Relaxed point defects in Te2Hf3O12 (Ia-3d)

Each is one defect in a periodic cell, named by the atoms that it adds and removes. Nearby atoms may have rearranged, and its site needn't be the most stable one. Unless it was free, the lattice is the bulk crystal's, which may come from another functional.

One O vacancy (Hf12O47Te8), relaxed in r2SCAN:
67
Lattice="5.813 5.813 -5.813 5.813 5.813 5.813 5.813 -5.813 5.813" pbc="T T T"
O 7.008 3.512 -3.159
Hf 7.444 5.662 -2.902
O 9.092 4.612 -2.202
O 5.609 5.124 -1.839
Hf 5.776 2.888 -1.404
O 3.632 3.252 -1.167
O 8.056 2.619 -1.057
O 8.895 8.219 -1.142
O 7.633 6.005 -0.642
O 10.906 4.226 -0.326
Te 5.706 -0.003 0.046
Hf 2.727 1.366 -0.023
Hf 8.762 4.354 0.008
Te 5.831 5.789 -0.014
O 10.637 9.661 0.066
Te 11.28 0.044 0.215
O 5.04 1.766 0.314
O 6.448 4.013 0.308
O 7.49 0.279 0.678
O 9.865 6.233 0.745
O 1.64 -0.265 0.855
O 9.711 2.513 1.178
Hf 11.797 3.205 1.402
O 12.007 5.286 1.682
O 5.501 -0.712 1.837
O 8.995 -1.089 2.14
O 8.506 4.6 2.132
O 3.3 1.062 2.167
O 7.15 2.202 2.583
O 10.492 8.065 2.595
Hf 7.277 0.044 2.841
O 4.715 3.574 2.828
Te 8.736 -2.834 2.901
O 12.646 1.913 2.852
Te 2.924 2.773 2.88
Te 8.927 2.866 2.895
Hf 10.163 5.903 2.892
Te 14.568 8.617 2.971
O 6.971 -2.164 3.242
O 10.622 3.763 3.168
O 14.104 4.534 3.465
O 9.187 1.135 3.643
O 8.42 7.001 3.595
O 5.479 0.969 4.055
O 11.854 6.522 4.076
O 6.117 5.271 4.278
Hf 6.075 3.1 4.413
O 8.187 3.261 4.628
O 15.425 5.999 4.911
O 7.527 -0.19 5.033
O 9.767 5.519 5.126
O 10.997 1.756 5.536
O 12.178 4.038 5.534
Hf 14.371 4.244 5.641
O 6.443 -3.986 5.692
Te 5.782 0.206 5.766
Hf 8.796 1.426 5.813
O 6.662 1.894 6.113
O 9.859 -0.325 6.451
O 8.159 -2.607 6.922
O 13.759 2.61 6.997
O 9.447 3.139 7.009
Hf 11.633 2.882 7.344
O 11.893 0.633 7.601
O 8.475 1.066 8.049
Hf 10.172 -0.083 8.744
O 10.526 2.165 9.087
